Relaxed crystal structures

MnIrAl2 (P4/mmm), relaxed in r2SCAN:
{"group": "P4/mmm", "cell": {"a": 2.891, "c": 6.497}, "sites": [["Mn", "1a", 0, 0, 0], ["Ir", "1b", 0, 0, 0.5], ["Al", "2h", 0.5, 0.5, 0.2582]]}

LaMn4Al8 (I4/mmm), relaxed in r2SCAN:
{"group": "I4/mmm", "cell": {"a": 9.047, "c": 5.142}, "sites": [["La", "2a", 0, 0, 0], ["Mn", "8f", 0.25, 0.25, 0.25], ["Al", "8i", 0.3462, 0, 0], ["Al", "8j", 0.2736, 0.5, 0]]}

CaMn5Al7 (Imm2), relaxed in r2SCAN:
{"group": "Imm2", "cell": {"a": 8.933, "b": 5.182, "c": 8.951}, "sites": [["Ca", "2a", 0, 0, 0], ["Mn", "8e", 0.2499, 0.2504, 0.2476], ["Mn", "2a", 0, 0, 0.3503], ["Al", "2a", 0, 0, 0.6581], ["Al", "4c", 0.3429, 0, -0.0029], ["Al", "2b", 0, 0.5, 0.7685], ["Al", "2b", 0, 0.5, 0.2334], ["Al", "4c", 0.2726, 0, 0.4964]]}

Mn3CoAl10 (P63/mmc), relaxed in r2SCAN:
{"group": "P6_3/mmc", "cell": {"a": 7.624, "c": 7.97}, "sites": [["Mn", "6h", 0.1181, 0.2362, 0.25], ["Co", "2d", "1/3", "2/3", 0.75], ["Al", "2a", 0, 0, 0], ["Al", "6h", 0.4676, 0.9352, 0.25], ["Al", "12k", 0.1992, 0.3984, 0.947]]}
